Relaxed structures from a DFT study of a free-standing 0.55 nm diameter [001] nanowire of TiSi (Pnma); 8 atoms per repeat

They can include metastable forms, forms that only their symmetry keeps from distorting, and reference structures, such as a clean host or a free molecule. Many lattices were held, and may come from another functional.

A wire (4 Si and 4 Ti atoms), relaxed in PBEsol:
8
Lattice="4.9922 0 0 0 15.3 0 0 -7.65 13.2502" pbc="T F F"
Ti 0.562 3.825 4.933
Si 3.072 3.825 5.296
Si 1.878 1.937 6.177
Si 1.878 5.713 6.177
Ti 4.459 2.33 6.88
Ti 4.459 5.32 6.88
Ti 1.716 3.825 7.858
Si 4.212 3.825 8.798

A wire (4 Si and 4 Ti atoms), relaxed in r2SCAN:
8
Lattice="4.9922 0 0 0 15.3 0 0 -7.65 13.2502" pbc="T F F"
Ti 0.553 3.825 4.916
Si 3.064 3.825 5.293
Si 1.874 1.925 6.167
Si 1.874 5.725 6.167
Ti 4.447 2.307 6.888
Ti 4.447 5.342 6.888
Ti 1.732 3.825 7.867
Si 4.245 3.825 8.814

A wire (4 Si and 4 Ti atoms, net moment 2 μB), relaxed in r2SCAN:
8
Lattice="4.9922 0 0 0 15.3 0 0 -7.65 13.2502" pbc="T F F"
Ti 0.555 3.825 4.949
Si 3.032 3.825 5.281
Si 1.906 1.903 6.138
Si 1.906 5.747 6.139
Ti 4.452 2.326 6.904
Ti 4.452 5.324 6.904
Ti 1.719 3.825 7.852
Si 4.212 3.825 8.834
